Relaxed structures: P63/mcm Zr5Si3(10-10) on R-3c LaAlO3(01-12)

2 cells of Zr5Si3(10-10) on 3 of LaAlO3(01-12), with [0001] along [2-1-10]; the film is strained by +0.3% and −3.6% in the plane and +1.0% along its normal. The learned potential PET-MAD placed the film on the substrate, for up to three pairs of terminations. DFT then relaxed up to 6 Å on each side of the interface, with the rest of the substrate held and the rest of the film rigid, and the same atoms of each slab alone.

The interface (30 Al, 30 La, 90 O, 24 Si and 40 Zr atoms), relaxed in r2SCAN+rVV10:
214
Lattice="0 5.3496 0 -16.0182 0 0 0 0 48" pbc="T T F"
O -10.711 0.325 7.441
O -5.372 0.325 7.441
O -0.032 0.325 7.441
La -10.712 2.429 7.714
La -5.372 2.429 7.714
La -0.033 2.429 7.714
O -14.746 3.896 9.234
O -12.052 3.921 9.224
O -9.407 3.896 9.234
O -6.712 3.921 9.224
O -4.068 3.896 9.234
O -1.373 3.921 9.224
Al -10.719 5.266 9.234
Al -5.38 5.266 9.234
Al -0.04 5.266 9.234
O -14.702 1.389 9.475
O -12.043 1.41 9.477
O -9.363 1.389 9.475
O -6.704 1.41 9.477
O -4.023 1.389 9.475
O -1.364 1.41 9.477
Al -13.384 2.71 9.558
Al -8.045 2.71 9.558
Al -2.705 2.71 9.558
La -13.395 0.03 11.174
La -8.055 0.03 11.174
La -2.716 0.03 11.174
O -10.71 5.194 11.205
O -5.37 5.194 11.205
O -0.031 5.194 11.205
La -10.723 2.684 11.299
La -5.383 2.684 11.299
La -0.044 2.684 11.299
O -13.377 2.849 11.327
O -8.037 2.849 11.327
O -2.698 2.849 11.327
O -12.12 1.262 13.047
O -6.78 1.262 13.047
O -1.441 1.262 13.047
O -14.789 1.413 13.047
O -9.45 1.413 13.047
O -4.111 1.413 13.047
Al -10.709 0 13.153
Al -5.37 0 13.153
Al -0.03 0 13.153
Al -13.379 2.675 13.153
Al -8.04 2.675 13.153
Al -2.7 2.675 13.153
O -11.969 3.937 13.259
O -6.629 3.937 13.259
O -1.29 3.937 13.259
O -14.639 4.087 13.259
O -9.299 4.087 13.259
O -3.96 4.087 13.259
La -13.374 0 15.042
La -8.035 0 15.042
La -2.695 0 15.042
O -10.704 0.15 15.042
O -5.365 0.15 15.042
O -0.025 0.15 15.042
O -13.374 2.524 15.042
O -8.035 2.524 15.042
O -2.695 2.524 15.042
La -10.704 2.675 15.042
La -5.365 2.675 15.042
La -0.025 2.675 15.042
O -14.779 3.937 16.826
O -9.44 3.937 16.826
O -4.1 3.937 16.826
O -12.109 4.087 16.826
O -6.77 4.087 16.826
O -1.431 4.087 16.826
Al -10.699 0 16.932
Al -5.36 0 16.932
Al -0.02 0 16.932
Al -13.369 2.675 16.932
Al -8.03 2.675 16.932
Al -2.69 2.675 16.932
O -14.628 1.262 17.038
O -9.289 1.262 17.038
O -3.95 1.262 17.038
O -11.959 1.413 17.038
O -6.619 1.413 17.038
O -1.28 1.413 17.038
La -13.364 0 18.822
La -8.024 0 18.822
La -2.685 0 18.822
La -10.694 2.675 18.822
La -5.355 2.675 18.822
La -0.015 2.675 18.822
O -13.364 2.825 18.822
O -8.024 2.825 18.822
O -2.685 2.825 18.822
O -10.694 5.199 18.822
O -5.355 5.199 18.822
O -0.015 5.199 18.822
O -12.099 1.262 20.605
O -6.76 1.262 20.605
O -1.42 1.262 20.605
O -14.769 1.413 20.605
O -9.43 1.413 20.605
O -4.09 1.413 20.605
Al -5.35 0.014 20.717
Al -13.359 2.666 20.691
Al -8.017 2.681 20.687
Al -2.681 2.694 20.688
Al -10.692 5.327 20.715
Al -0.008 5.347 20.717
O -11.955 3.927 20.807
O -1.264 3.946 20.799
O -6.609 3.952 20.809
O -14.617 4.087 20.831
O -9.275 4.088 20.806
O -3.942 4.108 20.818
O -8.015 2.554 22.546
O -2.681 2.6 22.548
O -10.691 0.056 22.634
O -5.35 0.17 22.641
O -13.363 2.494 22.553
La -10.691 2.614 22.553
La -5.33 2.722 22.564
La 0.001 2.672 22.555
La -2.668 0.035 22.693
O -0.011 0.118 22.65
La -13.349 5.295 22.703
La -8.014 5.337 22.678
Al -13.323 2.603 24.344
Al -8.016 2.654 24.327
Al -2.694 2.721 24.34
O -9.402 3.828 24.437
O -14.702 3.924 24.428
O -12.018 3.865 24.385
O -1.353 3.996 24.45
O -6.715 4.081 24.443
O -9.302 1.249 24.545
O -1.327 1.446 24.544
O -4.031 1.533 24.545
O -4.03 4.076 24.457
Al -0.009 0.02 24.586
Al -5.308 0.196 24.573
O -11.981 1.306 24.583
O -14.669 1.369 24.594
O -6.63 1.522 24.559
Al -10.717 5.175 24.569
La 0.001 2.697 26.096
La -10.502 2.33 26.184
La -5.499 3.009 26.154
O -5.272 0.18 26.51
O -10.767 5.038 26.5
O -0.021 5.279 26.477
Zr -5.085 0.886 28.394
Zr -11.052 4.388 28.393
Zr -0.057 5.322 28.487
Zr -13.199 1.5 28.685
Zr -2.933 3.782 28.701
Zr -8.075 5.312 28.889
Zr -8.063 2.638 29.109
Si -2.48 1.115 29.332
Si -13.66 4.165 29.323
Si -10.547 1.548 29.382
Zr -0.06 2.647 29.382
Si -5.588 3.735 29.391
Si -14.53 1.222 31.041
Si -6.511 1.263 30.955
Si -9.624 4.013 30.956
Si -1.603 4.066 31.045
Zr -12.04 0.044 31.362
Zr -4.011 2.559 31.363
Zr -12.126 2.724 31.357
Zr -4.094 5.239 31.367
Zr -9.087 1.336 31.896
Zr -1.099 1.322 31.944
Zr -7.048 3.942 31.9
Zr -15.036 3.967 31.944
Zr -14.056 1.304 33.688
Si -11.187 1.305 33.687
Zr -6.047 1.304 33.688
Si -3.178 1.305 33.687
Si -12.958 3.98 33.688
Zr -10.085 3.977 33.688
Si -4.949 3.98 33.688
Zr -2.076 3.977 33.688
Zr -9.081 1.304 35.456
Zr -1.072 1.304 35.456
Zr -15.061 3.978 35.458
Zr -7.052 3.978 35.458
Zr -12.07 2.642 36.012
Zr -4.061 2.642 36.012
Zr -12.071 5.318 36.013
Zr -4.062 5.318 36.013
Si -14.507 1.306 36.394
Si -6.498 1.306 36.394
Si -9.636 3.979 36.391
Si -1.627 3.979 36.391
Si -10.518 1.304 37.953
Si -2.508 1.304 37.953
Si -13.628 3.976 37.953
Si -5.619 3.976 37.953
Zr -8.069 2.64 38.294
Zr -0.059 2.64 38.294
Zr -8.068 5.315 38.293
Zr -0.058 5.315 38.293
Zr -13.088 1.302 38.915
Zr -5.079 1.302 38.915
Zr -11.054 3.979 38.914
Zr -3.045 3.979 38.914
Si -15.191 1.303 40.581
Zr -9.944 1.304 40.57
Si -7.182 1.303 40.581
Zr -1.935 1.304 40.57
Zr -14.2 3.98 40.567
Si -8.954 3.979 40.585
Zr -6.191 3.98 40.567
Si -0.945 3.979 40.585

The strained slab of P63/mcm Zr5Si3(10-10) alone (24 Si and 40 Zr atoms), relaxed in r2SCAN+rVV10:
64
Lattice="0 5.3496 0 -16.0182 0 0 0 0 25.6" pbc="T T F"
Zr -13.193 1.298 6.825
Zr -5.184 1.301 6.825
Zr -10.957 3.973 6.825
Zr -2.948 3.976 6.825
Zr -8.071 2.637 7.296
Zr -0.061 2.637 7.291
Zr -8.07 5.312 7.29
Zr -0.061 5.312 7.296
Si -10.548 1.298 7.478
Si -2.539 1.301 7.477
Si -13.602 3.973 7.478
Si -5.593 3.976 7.477
Si -14.544 1.3 9.223
Si -6.535 1.298 9.223
Si -9.606 3.975 9.223
Si -1.597 3.973 9.223
Zr -12.074 2.637 9.549
Zr -4.066 2.637 9.549
Zr -12.076 5.311 9.549
Zr -4.065 5.312 9.549
Zr -9.113 1.299 10.115
Zr -1.104 1.299 10.115
Zr -15.037 3.975 10.116
Zr -7.028 3.974 10.115
Zr -14.06 1.3 11.887
Si -11.19 1.301 11.886
Zr -6.051 1.3 11.887
Si -3.181 1.301 11.886
Si -12.961 3.975 11.886
Zr -10.088 3.972 11.887
Si -4.952 3.975 11.886
Zr -2.079 3.972 11.887
Zr -9.084 1.299 13.655
Zr -1.075 1.299 13.655
Zr -15.064 3.974 13.657
Zr -7.055 3.974 13.657
Zr -12.073 2.637 14.211
Zr -4.064 2.637 14.211
Zr -12.075 5.313 14.211
Zr -4.066 5.313 14.211
Si -14.511 1.301 14.592
Si -6.501 1.301 14.592
Si -9.639 3.974 14.59
Si -1.63 3.974 14.59
Si -10.521 1.299 16.152
Si -2.512 1.299 16.152
Si -13.631 3.972 16.152
Si -5.622 3.972 16.152
Zr -8.072 2.635 16.493
Zr -0.063 2.635 16.493
Zr -8.071 5.311 16.492
Zr -0.062 5.311 16.492
Zr -13.092 1.297 17.114
Zr -5.083 1.297 17.114
Zr -11.057 3.974 17.113
Zr -3.048 3.974 17.113
Si -15.195 1.298 18.78
Zr -9.947 1.299 18.769
Si -7.186 1.298 18.78
Zr -1.938 1.299 18.769
Zr -14.203 3.976 18.766
Si -8.957 3.974 18.784
Zr -6.194 3.976 18.766
Si -0.948 3.974 18.784

The interface (30 Al, 30 La, 90 O, 24 Si and 40 Zr atoms), relaxed in r2SCAN+rVV10:
214
Lattice="0 5.3496 0 -16.0182 0 0 0 0 48" pbc="T T F"
O -10.711 0.325 7.407
O -5.372 0.325 7.407
O -0.032 0.325 7.407
La -10.712 2.429 7.679
La -5.372 2.429 7.679
La -0.033 2.429 7.679
O -14.746 3.896 9.2
O -12.052 3.921 9.19
O -9.407 3.896 9.2
O -6.712 3.921 9.19
O -4.068 3.896 9.2
O -1.373 3.921 9.19
Al -10.719 5.266 9.199
Al -5.38 5.266 9.199
Al -0.04 5.266 9.199
O -14.702 1.389 9.44
O -12.043 1.41 9.443
O -9.363 1.389 9.44
O -6.704 1.41 9.443
O -4.023 1.389 9.44
O -1.364 1.41 9.443
Al -13.384 2.71 9.524
Al -8.045 2.71 9.524
Al -2.705 2.71 9.524
La -13.395 0.03 11.139
La -8.055 0.03 11.139
La -2.716 0.03 11.139
O -10.71 5.194 11.171
O -5.37 5.194 11.171
O -0.031 5.194 11.171
La -10.723 2.684 11.264
La -5.383 2.684 11.264
La -0.044 2.684 11.264
O -13.377 2.849 11.292
O -8.037 2.849 11.292
O -2.698 2.849 11.292
O -12.12 1.262 13.012
O -6.78 1.262 13.012
O -1.441 1.262 13.012
O -14.789 1.413 13.012
O -9.45 1.413 13.012
O -4.111 1.413 13.012
Al -10.709 0 13.118
Al -5.37 0 13.118
Al -0.03 0 13.118
Al -13.379 2.675 13.118
Al -8.04 2.675 13.118
Al -2.7 2.675 13.118
O -11.969 3.937 13.225
O -6.629 3.937 13.225
O -1.29 3.937 13.225
O -14.639 4.087 13.225
O -9.299 4.087 13.225
O -3.96 4.087 13.225
La -13.374 0 15.008
La -8.035 0 15.008
La -2.695 0 15.008
O -10.704 0.15 15.008
O -5.365 0.15 15.008
O -0.025 0.15 15.008
O -13.374 2.524 15.008
O -8.035 2.524 15.008
O -2.695 2.524 15.008
La -10.704 2.675 15.008
La -5.365 2.675 15.008
La -0.025 2.675 15.008
O -14.779 3.937 16.791
O -9.44 3.937 16.791
O -4.1 3.937 16.791
O -12.109 4.087 16.791
O -6.77 4.087 16.791
O -1.431 4.087 16.791
Al -10.699 0 16.898
Al -5.36 0 16.898
Al -0.02 0 16.898
Al -13.369 2.675 16.898
Al -8.03 2.675 16.898
Al -2.69 2.675 16.898
O -14.628 1.262 17.004
O -9.289 1.262 17.004
O -3.95 1.262 17.004
O -11.959 1.413 17.004
O -6.619 1.413 17.004
O -1.28 1.413 17.004
La -13.364 0 18.787
La -8.024 0 18.787
La -2.685 0 18.787
La -10.694 2.675 18.787
La -5.355 2.675 18.787
La -0.015 2.675 18.787
O -13.364 2.825 18.787
O -8.024 2.825 18.787
O -2.685 2.825 18.787
O -10.694 5.199 18.787
O -5.355 5.199 18.787
O -0.015 5.199 18.787
O -12.099 1.262 20.57
O -6.76 1.262 20.57
O -1.42 1.262 20.57
O -14.769 1.413 20.57
O -9.43 1.413 20.57
O -4.09 1.413 20.57
Al -2.689 2.693 20.635
Al -5.358 0.017 20.675
Al -13.345 2.659 20.671
Al -8.025 2.685 20.658
Al -16.012 5.338 20.686
Al -10.699 5.339 20.699
O -11.951 3.928 20.804
O -1.264 3.945 20.759
O -6.621 3.957 20.769
O -14.6 4.073 20.807
O -9.288 4.096 20.803
O -3.954 4.111 20.751
La -16.014 2.645 22.489
O -8.012 2.558 22.518
O -2.735 2.586 22.453
La -5.349 2.729 22.514
La -2.69 0.03 22.605
O -15.978 0.107 22.594
O -5.356 0.164 22.604
O -13.325 2.47 22.576
La -10.668 2.64 22.563
La -8.007 0.007 22.672
O -10.727 0.107 22.652
La -13.335 5.275 22.724
Al -2.685 2.709 24.213
O -1.344 3.929 24.225
Al -8.012 2.679 24.31
O -1.36 1.391 24.403
Al -13.335 2.584 24.373
O -14.707 3.886 24.418
O -9.358 3.896 24.358
O -6.688 4.098 24.446
O -3.987 4.107 24.415
O -6.63 1.554 24.502
O -4.026 1.557 24.471
O -11.989 3.864 24.494
Al -0.079 5.287 24.512
Al -5.324 0.24 24.552
O -14.684 1.295 24.622
O -9.334 1.35 24.568
Al -10.634 5.236 24.638
O -12.009 1.289 24.733
La -0.059 2.586 26.01
La -5.316 3.046 26.074
La -10.637 2.487 26.241
O -0.477 5.059 26.37
O -5.273 0.354 26.459
O -10.357 4.969 26.572
Zr -0.954 4.786 28.322
Zr -5.604 0.936 28.369
Zr -9.461 4.714 28.408
Si -8.29 1.942 28.573
Si -6.666 3.829 28.727
Si -14.406 3.997 28.684
Zr -13.42 1.433 28.766
Si -0.14 1.984 28.843
Zr -2.345 1.635 30.346
Zr -10.387 1.659 30.365
Zr -12.387 4.246 30.432
Zr -4.449 4.189 30.353
Zr -7.415 0.23 30.881
Zr -15.357 0.3 30.919
Zr -7.426 2.896 31.047
Zr -15.367 2.98 31.109
Si -4.956 1.517 31.209
Si -1.826 4.33 31.197
Si -9.833 4.335 31.266
Si -12.922 1.584 31.361
Si -8.955 1.561 32.887
Si -0.946 1.572 32.89
Si -13.807 4.314 32.909
Si -5.829 4.293 32.874
Zr -3.389 0.258 33.228
Zr -3.382 2.933 33.201
Zr -11.376 0.267 33.279
Zr -11.368 2.949 33.258
Zr -14.38 1.602 33.813
Zr -6.371 1.602 33.813
Zr -8.398 4.273 33.813
Zr -0.389 4.273 33.813
Si -12.275 1.602 35.583
Zr -9.402 1.6 35.584
Si -4.266 1.602 35.583
Zr -1.393 1.6 35.584
Zr -13.373 4.277 35.584
Si -10.504 4.278 35.583
Zr -5.364 4.277 35.584
Si -2.495 4.278 35.583
Zr -14.38 1.602 37.334
Zr -6.37 1.602 37.334
Zr -8.399 4.277 37.332
Zr -0.39 4.277 37.332
Zr -11.388 0.264 37.909
Zr -3.379 0.264 37.909
Zr -11.39 2.939 37.91
Zr -3.381 2.939 37.91
Si -8.925 1.603 38.27
Si -0.916 1.603 38.27
Si -13.854 4.28 38.27
Si -5.844 4.28 38.27
Si -12.941 1.601 39.886
Si -4.932 1.601 39.886
Si -9.833 4.277 39.881
Si -1.824 4.277 39.881
Zr -15.394 0.266 40.212
Zr -7.385 0.266 40.212
Zr -15.392 2.937 40.211
Zr -7.383 2.937 40.211
Zr -10.341 1.601 40.654
Zr -2.332 1.601 40.654
Zr -12.437 4.276 40.653
Zr -4.428 4.276 40.653

The strained slab of P63/mcm Zr5Si3(10-10) alone (24 Si and 40 Zr atoms), relaxed in r2SCAN+rVV10:
64
Lattice="0 5.3496 0 -16.0182 0 0 0 0 25.6" pbc="T T F"
Zr -13.455 1.631 6.815
Si -8.225 1.631 6.786
Zr -5.446 1.635 6.815
Si -0.215 1.636 6.786
Si -14.553 4.306 6.784
Zr -9.324 4.306 6.816
Si -6.544 4.311 6.784
Zr -1.315 4.31 6.816
Zr -10.358 1.633 8.484
Zr -2.349 1.634 8.484
Zr -12.42 4.308 8.484
Zr -4.411 4.309 8.484
Zr -15.394 0.296 9.088
Zr -7.384 0.296 9.089
Zr -15.393 2.971 9.089
Zr -7.384 2.971 9.088
Si -12.93 1.633 9.434
Si -4.921 1.634 9.434
Si -9.848 4.308 9.435
Si -1.839 4.309 9.435
Si -8.947 1.633 11.012
Si -0.938 1.633 11.012
Si -13.831 4.31 11.013
Si -5.822 4.309 11.013
Zr -11.389 0.297 11.388
Zr -3.38 0.297 11.388
Zr -11.39 2.971 11.388
Zr -3.38 2.972 11.388
Zr -14.38 1.635 11.944
Zr -6.371 1.635 11.944
Zr -8.399 4.307 11.944
Zr -0.389 4.307 11.944
Si -12.275 1.636 13.714
Zr -9.402 1.633 13.714
Si -4.266 1.636 13.714
Zr -1.393 1.633 13.714
Zr -13.373 4.31 13.715
Si -10.504 4.311 13.713
Zr -5.364 4.31 13.715
Si -2.495 4.311 13.713
Zr -14.38 1.635 15.465
Zr -6.371 1.635 15.465
Zr -8.399 4.31 15.463
Zr -0.39 4.31 15.463
Zr -11.388 0.297 16.04
Zr -3.379 0.297 16.04
Zr -11.39 2.972 16.041
Zr -3.381 2.972 16.041
Si -8.925 1.637 16.401
Si -0.916 1.637 16.401
Si -13.854 4.314 16.401
Si -5.844 4.314 16.401
Si -12.941 1.634 18.017
Si -4.932 1.634 18.017
Si -9.833 4.31 18.012
Si -1.824 4.31 18.012
Zr -15.394 0.299 18.343
Zr -7.385 0.299 18.343
Zr -15.393 2.97 18.342
Zr -7.383 2.97 18.342
Zr -10.341 1.634 18.785
Zr -2.332 1.634 18.785
Zr -12.437 4.309 18.784
Zr -4.428 4.309 18.784

The interface (30 Al, 30 La, 90 O, 24 Si and 40 Zr atoms), relaxed in r2SCAN+rVV10:
214
Lattice="0 5.3496 0 -16.0182 0 0 0 0 48" pbc="T T F"
O -10.711 0.325 7.284
O -5.372 0.325 7.284
O -0.032 0.325 7.284
La -10.712 2.429 7.557
La -5.372 2.429 7.557
La -0.033 2.429 7.557
O -14.746 3.896 9.077
O -12.052 3.921 9.067
O -9.407 3.896 9.077
O -6.712 3.921 9.067
O -4.068 3.896 9.077
O -1.373 3.921 9.067
Al -10.719 5.266 9.077
Al -5.38 5.266 9.077
Al -0.04 5.266 9.077
O -14.702 1.389 9.318
O -12.043 1.41 9.32
O -9.363 1.389 9.318
O -6.704 1.41 9.32
O -4.023 1.389 9.318
O -1.364 1.41 9.32
Al -13.384 2.71 9.401
Al -8.045 2.71 9.401
Al -2.705 2.71 9.401
La -13.395 0.03 11.017
La -8.055 0.03 11.017
La -2.716 0.03 11.017
O -10.71 5.194 11.048
O -5.37 5.194 11.048
O -0.031 5.194 11.048
La -10.723 2.684 11.142
La -5.383 2.684 11.142
La -0.044 2.684 11.142
O -13.377 2.849 11.17
O -8.037 2.849 11.17
O -2.698 2.849 11.17
O -12.12 1.262 12.89
O -6.78 1.262 12.89
O -1.441 1.262 12.89
O -14.789 1.413 12.89
O -9.45 1.413 12.89
O -4.111 1.413 12.89
Al -10.709 0 12.996
Al -5.37 0 12.996
Al -0.03 0 12.996
Al -13.379 2.675 12.996
Al -8.04 2.675 12.996
Al -2.7 2.675 12.996
O -11.969 3.937 13.102
O -6.629 3.937 13.102
O -1.29 3.937 13.102
O -14.639 4.087 13.102
O -9.299 4.087 13.102
O -3.96 4.087 13.102
La -13.374 0 14.886
La -8.035 0 14.886
La -2.695 0 14.886
O -10.704 0.15 14.886
O -5.365 0.15 14.886
O -0.025 0.15 14.886
O -13.374 2.524 14.886
O -8.035 2.524 14.886
O -2.695 2.524 14.886
La -10.704 2.675 14.886
La -5.365 2.675 14.886
La -0.025 2.675 14.886
O -14.779 3.937 16.669
O -9.44 3.937 16.669
O -4.1 3.937 16.669
O -12.109 4.087 16.669
O -6.77 4.087 16.669
O -1.431 4.087 16.669
Al -10.699 0 16.775
Al -5.36 0 16.775
Al -0.02 0 16.775
Al -13.369 2.675 16.775
Al -8.03 2.675 16.775
Al -2.69 2.675 16.775
O -14.628 1.262 16.881
O -9.289 1.262 16.881
O -3.95 1.262 16.881
O -11.959 1.413 16.881
O -6.619 1.413 16.881
O -1.28 1.413 16.881
La -13.364 0 18.665
La -8.024 0 18.665
La -2.685 0 18.665
La -10.694 2.675 18.665
La -5.355 2.675 18.665
La -0.015 2.675 18.665
O -13.364 2.825 18.665
O -8.024 2.825 18.665
O -2.685 2.825 18.665
O -10.694 5.199 18.665
O -5.355 5.199 18.665
O -0.015 5.199 18.665
O -12.099 1.262 20.448
O -6.76 1.262 20.448
O -1.42 1.262 20.448
O -14.769 1.413 20.448
O -9.43 1.413 20.448
O -4.09 1.413 20.448
Al -13.364 2.685 20.523
Al -8.009 2.668 20.539
Al -2.686 2.685 20.529
Al -0.014 0.008 20.559
O -11.949 3.94 20.644
O -1.274 3.95 20.648
Al -10.684 5.337 20.561
Al -5.354 5.342 20.565
O -6.612 3.936 20.663
O -14.624 4.102 20.651
O -9.273 4.079 20.674
O -3.943 4.098 20.662
O -8 2.503 22.413
O -13.385 2.564 22.37
La -10.668 2.646 22.372
O -2.685 2.564 22.383
La -5.34 2.652 22.425
La -0.011 2.702 22.387
La -13.358 0.004 22.52
La -2.68 0.003 22.538
O -10.677 0.093 22.479
O -5.363 0.107 22.501
O -0.007 0.148 22.488
La -7.995 5.301 22.564
Al -13.369 2.681 24.138
Al -7.986 2.612 24.21
Al -2.678 2.677 24.164
O -12.024 3.936 24.225
O -9.361 3.896 24.268
O -6.668 3.918 24.299
O -4.029 3.919 24.268
O -14.693 4.034 24.289
O -1.357 4.042 24.287
Al -0.019 0.133 24.442
O -9.336 1.327 24.421
O -12.038 1.366 24.353
O -3.985 1.361 24.423
O -14.709 1.489 24.416
O -1.304 1.507 24.367
Al -10.691 5.299 24.41
O -6.639 1.368 24.494
Al -5.34 5.301 24.463
La -10.726 2.604 25.876
La -0.007 2.866 25.935
La -5.249 2.601 26.065
O -10.759 5.136 26.34
O -0.083 0.164 26.353
O -5.265 5.088 26.368
Si -5.682 5.069 28.06
Zr -10.999 5.027 28.335
Zr -0.11 0.588 28.36
Si -2.569 2.208 28.399
Si -13.63 4.654 28.492
Si -10.492 2.34 28.687
Zr -8.081 0.937 28.763
Zr -7.994 3.577 28.886
Zr -0.11 3.373 29.037
Zr -3.098 4.832 29.312
Zr -13.104 2.104 29.407
Zr -5.135 2.199 29.444
Si -15.22 1.994 31.134
Si -7.226 2.168 31.13
Zr -2.111 2.183 31.138
Zr -14.122 4.735 31.148
Si -9.028 4.907 31.075
Zr -6.096 4.863 31.109
Si -1.022 4.916 31.087
Zr -10.088 2.189 31.218
Zr -13.154 2.135 32.906
Zr -5.141 2.161 32.891
Zr -11.146 4.833 32.871
Zr -3.124 4.839 32.858
Zr -8.142 0.818 33.436
Zr -0.133 0.818 33.436
Zr -8.141 3.493 33.437
Zr -0.132 3.493 33.437
Si -10.59 2.158 33.829
Si -2.581 2.158 33.829
Si -13.705 4.833 33.827
Si -5.696 4.833 33.827
Si -14.595 2.158 35.375
Si -6.586 2.158 35.375
Si -9.701 4.83 35.376
Si -1.692 4.83 35.376
Zr -12.148 0.818 35.768
Zr -4.139 0.818 35.768
Zr -12.147 3.493 35.769
Zr -4.138 3.493 35.769
Zr -9.157 2.155 36.322
Zr -1.148 2.155 36.322
Zr -15.139 4.83 36.322
Zr -7.13 4.83 36.322
Zr -14.152 2.154 38.049
Zr -6.143 2.154 38.049
Zr -10.143 4.829 38.049
Zr -2.133 4.829 38.049
Si -11.243 2.155 38.11
Si -3.234 2.155 38.11
Si -13.051 4.83 38.112
Si -5.042 4.83 38.112
Zr -9.162 2.159 39.903
Zr -1.153 2.159 39.903
Zr -15.129 4.83 39.912
Zr -7.12 4.83 39.912
Zr -12.147 0.818 40.41
Zr -4.138 0.818 40.41
Zr -12.145 3.494 40.41
Zr -4.136 3.494 40.41
Si -14.585 2.155 40.739
Si -6.576 2.155 40.739
Si -9.707 4.833 40.738
Si -1.698 4.833 40.738

The strained slab of P63/mcm Zr5Si3(10-10) alone (24 Si and 40 Zr atoms), relaxed in r2SCAN+rVV10:
64
Lattice="0 5.3496 0 -16.0182 0 0 0 0 25.6" pbc="T T F"
Si -10.601 2.119 6.641
Si -2.592 2.119 6.641
Si -13.752 4.795 6.641
Si -5.743 4.795 6.641
Zr -8.172 0.783 7.034
Zr -0.163 0.783 7.034
Zr -8.172 3.457 7.034
Zr -0.163 3.457 7.034
Zr -13.189 2.12 7.499
Zr -5.18 2.12 7.499
Zr -11.163 4.794 7.499
Zr -3.154 4.794 7.499
Si -15.256 2.12 9.305
Zr -10.138 2.12 9.348
Si -7.247 2.12 9.305
Zr -2.129 2.12 9.348
Zr -14.214 4.795 9.347
Si -9.096 4.795 9.305
Zr -6.205 4.795 9.347
Si -1.087 4.795 9.305
Zr -13.177 2.121 11.076
Zr -5.168 2.121 11.076
Zr -11.176 4.796 11.076
Zr -3.166 4.796 11.076
Zr -8.172 0.782 11.634
Zr -0.163 0.782 11.634
Zr -8.17 3.457 11.635
Zr -0.161 3.457 11.635
Si -10.619 2.122 12.027
Si -2.61 2.122 12.027
Si -13.734 4.797 12.025
Si -5.725 4.797 12.025
Si -14.624 2.122 13.572
Si -6.615 2.122 13.572
Si -9.731 4.794 13.573
Si -1.722 4.794 13.573
Zr -12.177 0.782 13.966
Zr -4.168 0.782 13.966
Zr -12.177 3.457 13.966
Zr -4.168 3.457 13.966
Zr -9.186 2.119 14.519
Zr -1.177 2.119 14.519
Zr -15.168 4.794 14.52
Zr -7.159 4.794 14.52
Zr -14.181 2.118 16.246
Zr -6.172 2.118 16.246
Zr -10.172 4.794 16.247
Zr -2.163 4.794 16.247
Si -11.273 2.12 16.308
Si -3.264 2.12 16.308
Si -13.081 4.795 16.309
Si -5.072 4.795 16.309
Zr -9.192 2.124 18.1
Zr -1.183 2.124 18.1
Zr -15.158 4.795 18.11
Zr -7.149 4.795 18.11
Zr -12.176 0.783 18.607
Zr -4.167 0.783 18.607
Zr -12.175 3.459 18.608
Zr -4.166 3.459 18.608
Si -14.615 2.12 18.936
Si -6.606 2.12 18.936
Si -9.736 4.797 18.936
Si -1.727 4.797 18.936
